Relaxed crystal structures

LiMgIn (P63/mmc), relaxed in r2SCAN:
{"group": "P6_3/mmc", "cell": {"a": 4.815, "c": 6.053}, "sites": [["Li", "2c", "1/3", "2/3", 0.25], ["Mg", "2a", 0, 0, 0], ["In", "2d", "1/3", "2/3", 0.75]]}

LiMgIn (P3m1), relaxed in r2SCAN:
{"group": "P3m1", "cell": {"a": 4.783, "c": 3.12}, "sites": [["In", "1a", 0, 0, 0], ["Li", "1b", "1/3", "2/3", 0.2286], ["Mg", "1c", "2/3", "1/3", 0.6055]]}

Mg4Hg3In (Pmmm), relaxed in r2SCAN:
{"group": "Pmmm", "cell": {"a": 3.485, "b": 4.911, "c": 9.797}, "sites": [["Mg", "1a", 0, 0, 0], ["Mg", "1c", 0, 0, 0.5], ["Mg", "2r", 0, 0.5, 0.2403], ["Hg", "1f", 0.5, 0.5, 0], ["Hg", "2s", 0.5, 0, 0.2524], ["In", "1h", 0.5, 0.5, 0.5]]}

DyMg2In3 (Cmmm), relaxed in r2SCAN:
{"group": "Cmmm", "cell": {"a": 4.535, "b": 13.888, "c": 4.455}, "sites": [["Dy", "2a", 0, 0, 0], ["Mg", "4i", 0, 0.3268, 0], ["In", "2c", 0.5, 0, 0.5], ["In", "4j", 0, 0.17, 0.5]]}

MgHfIn2 (P4/mmm), relaxed in r2SCAN:
{"group": "P4/mmm", "cell": {"a": 4.434, "c": 4.285}, "sites": [["Mg", "1a", 0, 0, 0], ["Hf", "1c", 0.5, 0.5, 0], ["In", "2e", 0, 0.5, 0.5]]}

MgNi2In (Fm-3m), relaxed in r2SCAN:
{"group": "Fm-3m", "cell": {"a": 6.115}, "sites": [["Mg", "4a", 0, 0, 0], ["Ni", "8c", 0.25, 0.25, 0.25], ["In", "4b", 0.5, 0.5, 0.5]]}

DyMg2In3 (P4/mmm), relaxed in r2SCAN:
{"group": "P4/mmm", "cell": {"a": 3.687, "c": 10.437}, "sites": [["Dy", "1a", 0, 0, 0], ["Mg", "2g", 0, 0, 0.343], ["In", "2h", 0.5, 0.5, 0.187], ["In", "1d", 0.5, 0.5, 0.5]]}

ScMg2In3 (Cmmm), relaxed in r2SCAN:
{"group": "Cmmm", "cell": {"a": 4.483, "b": 13.646, "c": 4.332}, "sites": [["Sc", "2a", 0, 0, 0], ["Mg", "4i", 0, 0.331, 0], ["In", "2c", 0.5, 0, 0.5], ["In", "4j", 0, 0.1666, 0.5]]}

MgNi2In (Fm-3m), relaxed in PBEsol:
{"group": "Fm-3m", "cell": {"a": 6.096}, "sites": [["Mg", "4a", 0, 0, 0], ["Ni", "8c", 0.25, 0.25, 0.25], ["In", "4b", 0.5, 0.5, 0.5]]}
